Ca2Rh2SiGeN2 (P4mm)

Ca2Rh2SiGeN2 was derived from CaRhSiN (P4/nmm; itself a constructed crystal) by making a 1 + 1 superlattice of Si and Ge (100) planes (on the ordered crystal's own axes).

Our DFT code relaxed the cell in r2SCAN, with our DFT code's soft PAW datasets, plane waves to 500 eV, Gaussian smearing of 0.1 eV. A copy was also relaxed with the hybrid HSE06 (our DFT code), the machine-learned potential PET-OMat-S and the hybrid HISS (our DFT code).

Computing times, on virtual CPUs of a shared AMD EPYC server
Method | k-points | One run
r2SCAN (our DFT code) | 9×9×4 | 78 s on 1 CPU
r2SCAN (VASP) | 9×9×4 | not given
TPSS (VASP) | 9×9×4 | not given
HLE17 (VASP) | 9×9×4 | not given
HSE06 (our DFT code) | 9×9×4 | 66 s on 6 CPUs
HISS (our DFT code) | 9×9×4 | 65 s on 6 CPUs
PET-OMat-S | n/a | under 1 s on 1 CPU
One run is the wall time to compute the 8-atom cell from scratch, at fixed geometry with those k-points, plus any analysis of its bands, orbitals and charges, which differs between methods.

HSE06 tends to make a metal's bands too wide and its moments too large, so a GGA is often nearer to measurement. HISS tends to make a metal's bands too wide and its moments too large, so a GGA is often nearer to measurement. HISS is a doubly range-separated hybrid on PBE, with exact exchange only at middle range. The density of states is a broadened average over interpolated bands, and can be 20% or more from the value at the Fermi level itself.

Method | Formation energy (eV/atom) | Volume per atom (Å³) | Bulk modulus (GPa) | Density of states within 0.4 eV of E_F (states/eV per atom)
r2SCAN | −1.013 | 16.06 | n/a | 0.19
HSE06 | −0.972 | 16.05 | n/a | 0.14
PET-OMat-S | −0.909 | 16.43 | 111 | n/a
HISS | n/a | 15.92 | n/a | 0.13

It has no band gap in r2SCAN. It has none in HSE06 or HISS either.

At 0 K, PET-OMat-S finds no imaginary vibration in a supercell of 32 atoms.

The crystal is tetragonal (P4mm). Its primitive cell in fractional coordinates:
a, b, c = 3.891, 3.891, 8.487 Å; α, β, γ = 90°, 90°, 90°
N 0 0.5 0.6298
N 0.5 0 0.3594
Ge 0 0.5 0.8414
Si 0.5 0 0.1615
Ca 0 0.5 0.3579
Ca 0.5 0 0.6317
Rh 0 0 0.0091
Rh 0.5 0.5 0.0091